Relaxed structures: MgAg2SiS4

In MgAg2SiS4, one Si atom in 4 was replaced by Ga or Bi. All runs used one cell of 32 atoms, in which the atoms and the lattice relaxed.

Ga substituting for Si in MgAg2SiS4 (I-42m), 1 in 4, relaxed in r2SCAN:
{"group": "I-4m2", "cell": {"a": 7.752, "c": 23.266}, "sites": [["Ag", "16j", 0.2474, 0.2489, 0.6249], ["Ga", "2a", 0, 0, 0], ["Mg", "4e", 0, 0, 0.2477], ["Mg", "4f", 0, 0.5, 0.5024], ["S", "8i", 0, 0.2236, 0.4458], ["S", "8i", 0, 0.2361, 0.9419], ["S", "8i", 0, 0.274, 0.6972], ["S", "8i", 0, 0.2787, 0.1949], ["Si", "2b", 0, 0, 0.5], ["Si", "2c", 0, 0.5, 0.25], ["Si", "2d", 0, 0.5, 0.75]]}

Ga substituting for Si in MgAg2SiS4 (I-42m), 1 in 4, relaxed in PBEsol:
{"group": "I-4m2", "cell": {"a": 7.759, "c": 22.604}, "sites": [["Ag", "16j", 0.2468, 0.2484, 0.6251], ["Ga", "2a", 0, 0, 0], ["Mg", "4e", 0, 0, 0.2471], ["Mg", "4f", 0, 0.5, 0.5023], ["S", "8i", 0, 0.224, 0.4442], ["S", "8i", 0, 0.2361, 0.9404], ["S", "8i", 0, 0.2731, 0.6959], ["S", "8i", 0, 0.2787, 0.1931], ["Si", "2b", 0, 0, 0.5], ["Si", "2c", 0, 0.5, 0.25], ["Si", "2d", 0, 0.5, 0.75]]}

Ga substituting for Si in MgAg2SiS4 (I-42m), 1 in 4, relaxed in HSE06:
{"group": "I-4m2", "cell": {"a": 7.762, "c": 23.404}, "sites": [["Ag", "16j", 0.2469, 0.2491, 0.6249], ["Ga", "2a", 0, 0, 0], ["Mg", "4e", 0, 0, 0.2477], ["Mg", "4f", 0, 0.5, 0.5028], ["S", "8i", 0, 0.2232, 0.4463], ["S", "8i", 0, 0.2359, 0.9421], ["S", "8i", 0, 0.2744, 0.6976], ["S", "8i", 0, 0.279, 0.1954], ["Si", "2b", 0, 0, 0.5], ["Si", "2c", 0, 0.5, 0.25], ["Si", "2d", 0, 0.5, 0.75]]}

Bi substituting for Si in MgAg2SiS4 (I-42m), 1 in 4, relaxed in r2SCAN:
{"group": "I-4m2", "cell": {"a": 7.805, "c": 23.61}, "sites": [["Ag", "16j", 0.2307, 0.2414, 0.3715], ["Bi", "2a", 0, 0, 0], ["Mg", "4e", 0, 0, 0.2452], ["Mg", "4f", 0, 0.5, 0.5047], ["S", "8i", 0, 0.2263, 0.4481], ["S", "8i", 0, 0.2588, 0.9313], ["S", "8i", 0, 0.2713, 0.6997], ["S", "8i", 0, 0.2811, 0.1952], ["Si", "2b", 0, 0, 0.5], ["Si", "2c", 0, 0.5, 0.25], ["Si", "2d", 0, 0.5, 0.75]]}

Bi substituting for Si in MgAg2SiS4 (I-42m), 1 in 4, relaxed in PBEsol:
{"group": "I-4m2", "cell": {"a": 7.822, "c": 22.873}, "sites": [["Ag", "16j", 0.2343, 0.2422, 0.3714], ["Bi", "2a", 0, 0, 0], ["Mg", "4e", 0, 0, 0.2445], ["Mg", "4f", 0, 0.5, 0.5031], ["S", "8i", 0, 0.2253, 0.4458], ["S", "8i", 0, 0.2605, 0.9303], ["S", "8i", 0, 0.2703, 0.6986], ["S", "8i", 0, 0.2811, 0.1934], ["Si", "2b", 0, 0, 0.5], ["Si", "2c", 0, 0.5, 0.25], ["Si", "2d", 0, 0.5, 0.75]]}
